Relaxed point defects in Cu2InAlSe4 (I-4)

Each is one defect in a periodic cell, named by the atoms that it adds and removes. Nearby atoms may have rearranged, and its site needn't be the most stable one. Unless it was free, the lattice is the bulk crystal's, which may come from another functional.

Al in place of one Cu atom (Al7Cu11In6Se24, charge +2), loosely relaxed in r2SCAN:
48
Lattice="2.8486 -8.5459 -5.6809 2.8486 8.5459 -5.6809 8.5459 -2.8486 5.6809" pbc="T T T"
Cu 5.658 -2.865 -8.543
Se 7.198 -4.191 -7.209
Se 4.197 -1.505 -7.188
Se 9.84 -1.498 -7.2
Se 7.194 1.508 -7.165
Se 4.175 4.161 -7.186
Cu 2.863 -2.832 -5.687
Cu 8.508 -2.838 -5.703
In 5.685 -0.005 -5.657
Cu 2.855 2.811 -5.684
In 5.759 -5.624 -5.604
Se 7.22 -7.223 -4.187
Se 4.187 -4.159 -4.175
Se 9.868 -4.162 -4.201
Se 7.202 -1.512 -4.185
Se 12.879 -1.513 -4.228
Se 4.185 1.509 -4.163
Se 9.893 1.527 -4.165
Se 7.206 4.176 -4.153
Se 4.204 7.198 -4.221
Cu 2.875 -5.696 -2.852
Cu 8.554 -0.017 -2.852
Al 5.702 -8.479 -2.822
Cu 8.539 -5.682 -2.847
Al 11.369 -2.906 -2.816
Al 5.716 -2.839 -2.841
Cu 2.861 -0.033 -2.837
Al 5.691 2.835 -2.833
Se 10.077 -7.02 -1.509
Se 7.023 -4.352 -1.5
Se 10.083 -1.356 -1.522
Se 4.386 -1.338 -1.497
Se 7.045 1.338 -1.514
Se 1.343 1.355 -1.468
Se 10.055 4.327 -1.477
In 8.476 -8.464 -0.088
In 2.93 -2.929 -0.081
Cu 5.7 -5.688 0.004
In 8.553 -2.855 -0.032
Cu 5.727 -0.003 -0.01
In 8.475 2.778 0.078
Se 10.059 -4.351 1.488
Se 7.048 -1.355 1.489
Se 10.051 1.286 1.498
Al 8.615 -5.723 2.799
Cu 5.68 -2.813 2.836
Al 8.491 0.009 2.814
Al 8.544 -2.855 5.673

In in place of one Se atom (Al6Cu12In7Se23, charge +1), loosely relaxed in r2SCAN:
48
Lattice="2.8486 -8.5459 -5.6809 2.8486 8.5459 -5.6809 8.5459 -2.8486 5.6809" pbc="T T T"
Cu 5.837 -2.778 -8.394
Se 4.189 -1.497 -7.169
Se 9.902 -1.462 -7.187
Se 7.225 1.54 -7.183
Se 4.176 4.259 -7.2
Se 7.311 -4.235 -7.138
In 5.703 -5.682 -5.691
Cu 14.203 -2.855 -5.661
Cu 2.862 -2.839 -5.674
Cu 8.613 -2.819 -5.667
In 5.657 0.067 -5.736
Se 3.997 1.519 -4.378
Se 7.237 -7.166 -4.162
Se 4.211 -4.169 -4.179
Se 9.951 -4.164 -4.192
Se 7.143 -1.517 -4.246
Se 12.908 -1.474 -4.168
Se 9.867 1.565 -4.188
Se 7.148 4.21 -4.184
Se 4.213 7.262 -4.158
Cu 8.793 -0.274 -3.134
Al 5.497 2.822 -3.073
Al 11.435 -2.861 -2.873
Cu 2.817 0.041 -2.86
Al 5.718 -8.505 -2.824
Cu 2.846 -5.661 -2.833
Cu 8.611 -5.629 -2.836
Al 5.713 -2.868 -2.838
Al 11.354 2.915 -2.802
In 6.933 1.068 -1.664
Se 10.076 -7.028 -1.486
Se 7.038 -4.338 -1.493
Se 10.088 -1.351 -1.504
Se 4.382 -1.297 -1.548
Se 1.333 1.326 -1.446
Se 10.006 4.334 -1.441
Cu 11.276 0.179 -0.064
In 8.564 -8.523 0.003
Cu 5.657 -5.632 0.007
In 8.586 -2.877 -0.014
In 2.819 -2.799 0.003
In 8.539 2.624 0.058
Cu 5.507 -0.294 0.258
Se 10.042 -4.376 1.509
Se 7.151 -1.347 1.545
Se 10.17 1.384 1.681
Cu 5.723 -2.847 2.837
Al 8.628 0.042 2.904

In in place of one Se atom (Al6Cu12In7Se23, charge -1), relaxed in r2SCAN:
48
Lattice="2.8486 -8.5459 -5.6809 2.8486 8.5459 -5.6809 8.5459 -2.8486 5.6809" pbc="T T T"
Cu 5.749 -2.865 -8.479
Se 7.281 -4.237 -7.236
Se 4.19 -1.52 -7.183
Se 9.88 -1.474 -7.187
Se 7.207 1.516 -7.197
Se 4.108 4.206 -7.242
Cu 2.855 -8.521 -5.676
In 5.763 -5.654 -5.711
Cu 8.595 -2.909 -5.74
In 5.601 0.082 -5.709
In 5.583 5.741 -5.743
In 11.348 0.023 -5.647
Se 7.103 -1.599 -4.363
Se 4.057 1.619 -4.334
Se 7.139 4.29 -4.269
Se 7.241 -7.221 -4.199
Se 4.204 -4.185 -4.194
Se 9.898 -4.151 -4.157
Se 12.876 -1.498 -4.187
Se 9.79 1.544 -4.164
Se 4.178 7.253 -4.148
Cu 8.792 -0.439 -3.177
Al 5.77 2.762 -2.963
Cu 2.827 -5.678 -2.858
Al 11.419 -2.896 -2.865
Al 5.667 -2.821 -2.85
Cu 2.803 0.086 -2.933
Al 5.707 -8.524 -2.848
Cu 8.555 -5.666 -2.837
Al 11.319 2.907 -2.821
Cu 8.525 5.597 -2.769
In 6.959 0.772 -1.71
Se 4.283 -1.318 -1.551
Se 10.033 -7.041 -1.465
Se 7.006 -4.305 -1.515
Se 10.128 -1.399 -1.501
Se 1.356 1.375 -1.458
Se 10.062 4.332 -1.412
In 8.28 2.681 -0.157
Cu 11.383 -5.683 0.009
Cu 5.64 -5.63 -0.019
In 8.521 -2.805 -0.018
Cu 11.231 0.172 -0.027
Cu 5.605 -0.338 0.205
Se 9.999 -4.362 1.48
Se 10.001 1.42 1.581
Se 7.098 -1.427 1.666
Al 8.593 0.042 2.885

In in place of one Se atom (Al6Cu12In7Se23, charge -3), loosely relaxed in r2SCAN:
48
Lattice="2.8486 -8.5459 -5.6809 2.8486 8.5459 -5.6809 8.5459 -2.8486 5.6809" pbc="T T T"
Se 7.092 -1.196 -9.841
Cu 5.761 -2.754 -8.532
Cu 5.676 2.748 -8.529
Se 4.108 4.171 -7.292
Se 7.277 -4.089 -7.226
Se 7.243 1.499 -7.15
Se 4.227 -1.515 -7.14
Se 10.083 -1.209 -7.035
Cu 8.779 -2.794 -5.839
In 5.525 5.741 -5.761
Cu 2.904 -8.455 -5.72
In 5.813 -5.634 -5.747
Cu 2.846 -2.882 -5.678
In 5.678 0.038 -5.653
Cu 8.448 2.879 -5.549
Se 7.086 -1.747 -4.34
Se 4.122 1.596 -4.317
Se 7.276 -7.217 -4.246
Se 4.193 -4.27 -4.184
Se 9.928 -4.111 -4.177
Se 12.875 -1.543 -4.22
Se 7.114 4.412 -4.216
Se 9.133 1.548 -3.622
Cu 2.856 0.026 -2.952
Al 11.18 2.712 -2.961
Cu 8.603 -5.669 -2.881
Al 11.49 -2.909 -2.879
Cu 8.546 -0.638 -2.888
Al 5.731 2.889 -2.902
Al 5.817 -8.524 -2.786
Al 5.658 -2.933 -2.819
Cu 8.527 5.745 -2.683
Se 10.207 -7.014 -1.66
In 6.971 1.002 -1.673
Se 7.008 -4.42 -1.451
Se 10.164 -1.501 -1.456
Se 4.313 -1.387 -1.543
Se 1.429 1.41 -1.531
Se 10.183 4.385 -1.492
In 8.412 2.817 -0.188
Cu 11.308 0.09 -0.066
In 8.561 -2.901 0.01
Cu 5.679 -0.298 0.122
In 8.652 -7.866 0.47
Se 10.01 -4.438 1.512
Se 10.146 1.457 1.469
Se 7.164 -1.407 1.598
Al 8.702 0.088 2.759

In in place of one Se atom (Al6Cu12In7Se23, charge +2, atomic moments summing to 0.7 μB), relaxed in r2SCAN:
48
Lattice="2.8486 -8.5459 -5.6809 2.8486 8.5459 -5.6809 8.5459 -2.8486 5.6809" pbc="T T T"
Cu 5.777 -2.805 -8.438
Se 4.193 -1.501 -7.156
Se 9.894 -1.47 -7.191
Se 7.226 1.541 -7.191
Se 4.183 4.24 -7.195
Se 7.261 -4.193 -7.113
In 5.671 -5.698 -5.678
Cu 2.862 -2.843 -5.672
Cu 8.609 -2.799 -5.652
Cu 14.21 -2.846 -5.672
In 5.683 0.065 -5.739
Se 4.074 1.525 -4.288
Se 7.222 -7.171 -4.166
Se 4.204 -4.166 -4.175
Se 9.922 -4.178 -4.187
Se 7.158 -1.484 -4.199
Se 12.905 -1.485 -4.173
Se 9.875 1.56 -4.188
Se 7.177 4.213 -4.184
Se 4.202 7.248 -4.166
Cu 8.832 -0.257 -3.084
Al 5.502 2.946 -3.032
Al 11.444 -2.876 -2.876
Cu 2.811 0.039 -2.863
Al 5.708 -8.516 -2.829
Cu 2.844 -5.671 -2.841
Cu 8.588 -5.652 -2.825
Al 5.714 -2.876 -2.836
Se 4.365 -1.308 -1.558
In 6.933 0.985 -1.648
Se 10.069 -7.023 -1.484
Se 7.035 -4.346 -1.492
Se 10.117 -1.376 -1.474
Se 1.322 1.332 -1.475
Se 10.028 4.36 -1.48
In 8.562 -8.534 -0.005
Cu 5.665 -5.65 0.001
In 8.58 -2.895 -0.011
In 2.817 -2.804 -0.001
Cu 11.341 0.117 -0.038
In 8.566 2.74 0.028
Cu 5.48 -0.286 0.239
Se 10.052 -4.374 1.509
Se 7.139 -1.329 1.511
Se 10.138 1.363 1.612
Cu 5.724 -2.818 2.822
Al 8.529 -5.651 2.861
Al 8.595 0.048 2.893

In in place of one Se atom (Al6Cu12In7Se23, charge -2, atomic moments summing to 0.6 μB), loosely relaxed in r2SCAN:
48
Lattice="2.8486 -8.5459 -5.6809 2.8486 8.5459 -5.6809 8.5459 -2.8486 5.6809" pbc="T T T"
Se 7.079 -1.207 -9.821
Cu 5.812 -2.772 -8.468
Cu 5.668 2.766 -8.527
Se 4.12 4.207 -7.285
Se 7.324 -4.147 -7.184
Se 7.237 1.511 -7.157
Se 4.222 -1.533 -7.137
Se 10.062 -1.24 -7.037
Cu 8.755 -2.768 -5.771
Cu 2.901 -8.481 -5.704
In 5.786 -5.661 -5.74
In 5.681 0.033 -5.692
In 5.533 5.766 -5.739
Cu 8.434 2.912 -5.597
Se 7.077 -1.709 -4.309
Se 4.092 1.563 -4.347
Se 7.258 -7.211 -4.225
Se 4.187 -4.268 -4.191
Se 9.946 -4.139 -4.183
Se 12.895 -1.552 -4.205
Se 7.096 4.387 -4.206
Se 9.131 1.643 -3.642
Cu 8.666 -0.589 -3.029
Al 5.651 2.861 -2.988
Cu 8.617 -5.679 -2.88
Al 11.498 -2.918 -2.883
Cu 2.841 0.004 -2.944
Al 11.181 2.755 -2.921
Al 5.806 -8.53 -2.775
Al 5.652 -2.95 -2.823
Cu 8.534 5.774 -2.726
In 7.016 1.061 -1.681
Se 10.183 -7.034 -1.635
Se 4.323 -1.379 -1.559
Se 7.018 -4.418 -1.469
Se 10.151 -1.481 -1.475
Se 1.414 1.38 -1.527
Se 10.141 4.41 -1.475
Cu 11.309 0.111 -0.088
In 8.513 2.769 -0.088
Cu 11.387 -5.74 -0.002
In 8.562 -2.91 -0.003
Cu 5.634 -0.259 0.108
In 8.626 -7.938 0.46
Se 9.993 -4.45 1.501
Se 7.157 -1.37 1.544
Se 10.194 1.428 1.533
Al 8.689 0.074 2.786

In in place of one Cu atom (Al6Cu11In7Se24, charge +2), relaxed in r2SCAN:
48
Lattice="2.8486 -8.5459 -5.6809 2.8486 8.5459 -5.6809 8.5459 -2.8486 5.6809" pbc="T T T"
Cu 5.702 -2.871 -8.533
Se 7.231 -4.185 -7.195
Se 4.19 -1.515 -7.202
Se 9.869 -1.52 -7.19
Se 7.297 1.399 -7.058
Se 4.087 4.294 -7.06
In 5.781 -5.783 -5.784
Cu 8.551 -2.857 -5.69
In 5.606 -0.073 -5.585
Se 4.317 -4.091 -4.306
Se 12.776 -1.615 -4.307
Se 7.215 -7.213 -4.175
Se 9.887 -4.192 -4.202
Se 7.218 -1.529 -4.185
Se 4.188 1.535 -4.159
Se 9.883 1.498 -4.162
Se 7.217 4.178 -4.165
Se 4.182 7.21 -4.177
Al 5.739 -8.592 -2.894
In 2.844 -5.697 -2.859
Cu 8.557 -5.691 -2.85
Al 11.319 -2.905 -2.79
Al 5.766 -2.81 -2.774
Cu 2.844 0.008 -2.848
Cu 8.525 -0.008 -2.831
Al 5.715 2.85 -2.829
Se 10.08 -7.035 -1.525
Se 7.051 -4.358 -1.491
Se 10.048 -1.353 -1.498
Se 4.37 -1.329 -1.51
Se 1.314 1.336 -1.518
Se 7.025 1.341 -1.502
Se 10.044 4.342 -1.497
In 8.475 -8.461 -0.102
Cu 5.746 -5.655 0.044
Cu 11.348 -5.654 -0.039
In 8.537 -2.836 0.02
Cu 11.342 -0.05 0.041
Cu 0.037 -0.043 -0.044
Cu 5.705 0.003 -0.002
In 8.536 2.825 -0.005
In 2.936 -2.781 0.072
Se 10.051 -4.359 1.499
Se 7.038 -1.329 1.499
Se 10.043 1.336 1.5
Al 8.5 -5.637 2.792
Cu 5.709 -2.842 2.833
Al 8.546 -0.004 2.817

One Cu vacancy (Al12Cu23In12Se48, charge -1), relaxed in r2SCAN:
95
Lattice="-8.5459 -8.5459 -5.6809 8.5459 -8.5459 -5.6809 5.6972 -5.6972 11.3617" pbc="T T T"
Se -1.333 -15.739 -9.796
Se 1.501 -15.577 -7.247
Se -1.493 -12.909 -7.248
Se 4.172 -12.888 -7.182
Cu 2.848 -19.937 -5.677
In 0.047 -17.066 -5.736
Cu 2.819 -14.285 -5.717
Cu -2.809 -14.206 -5.72
In -5.69 -11.381 -5.669
In -0.034 -11.425 -5.739
In 5.686 -11.392 -5.687
Cu -2.848 -8.544 -5.679
Cu 2.85 -8.542 -5.678
Cu 8.511 -8.512 -5.638
Se -1.485 -15.582 -4.208
Se 4.197 -15.571 -4.183
Se 1.49 -12.912 -4.207
Se 7.191 -12.909 -4.181
Se -7.186 -9.869 -4.176
Se -1.482 -9.882 -4.195
Se 4.184 -9.891 -4.179
Se -4.2 -7.219 -4.183
Se 1.501 -7.208 -4.176
Al 0.005 -14.248 -2.868
Cu -2.833 -11.403 -2.854
Al 5.712 -8.548 -2.878
Cu 2.855 -17.096 -2.831
Al 5.696 -14.245 -2.841
Cu 2.831 -11.408 -2.849
Cu 8.544 -11.383 -2.839
Al 0 -8.55 -2.848
Al -5.693 -8.535 -2.804
Cu -2.855 -5.695 -2.84
Cu 2.861 -5.688 -2.835
Se 4.363 -18.443 -1.475
Se 1.327 -15.737 -1.504
Se 7.02 -15.74 -1.489
Se -1.319 -12.752 -1.505
Se 4.359 -12.748 -1.498
Se -4.345 -10.064 -1.5
Se 1.327 -10.044 -1.497
Se 7.022 -10.043 -1.491
Se -1.328 -7.052 -1.499
Se 4.378 -7.053 -1.503
Se 1.334 -4.341 -1.49
Cu 0 -17.085 0.003
Cu 5.731 -17.116 0.043
In 2.848 -14.251 0.009
In -2.844 -14.234 0.002
In 8.551 -14.247 0.002
Cu -0.007 -11.389 0.004
Cu 5.693 -11.394 0.002
In -2.854 -8.551 0.002
In 2.858 -8.54 -0.01
Cu -0.002 -5.696 0.004
Se 1.355 -18.412 1.496
Se 4.34 -15.764 1.507
Se 10.065 -15.738 1.506
Se -4.336 -12.715 1.506
Se 1.351 -12.716 1.501
Se 7.054 -12.722 1.5
Se -1.354 -10.061 1.511
Se 4.341 -10.066 1.503
Se 10.04 -10.056 1.496
Se 1.355 -7.03 1.502
Se 4.356 -4.378 1.489
Se 7.033 -18.437 1.564
Al 8.537 -17.09 2.805
Cu -0.009 -14.222 2.849
Cu 5.702 -14.247 2.842
Al 8.556 -11.39 2.841
Cu 5.708 -8.536 2.825
Al 2.856 -5.693 2.836
Al 2.85 -17.102 2.879
Cu 11.407 -14.227 2.859
Al -2.846 -11.389 2.87
Al 2.844 -11.39 2.852
Cu 0.001 -8.542 2.853
Se 1.504 -15.576 4.182
Se 7.225 -15.593 4.185
Se -1.514 -12.88 4.211
Se 4.184 -12.89 4.184
Se 9.882 -12.876 4.195
Se 1.514 -9.902 4.197
Se 7.217 -9.891 4.179
Se 4.187 -7.191 4.181
Se 1.52 -4.2 4.18
In -0.029 -11.353 5.742
In 5.701 -11.389 5.683
In 11.428 -11.429 5.736
Cu 2.848 -8.537 5.682
Se 4.203 -9.871 7.183
Se 7.195 -7.208 7.186
Al 5.698 -8.54 8.53
Se 4.377 -7.043 9.876
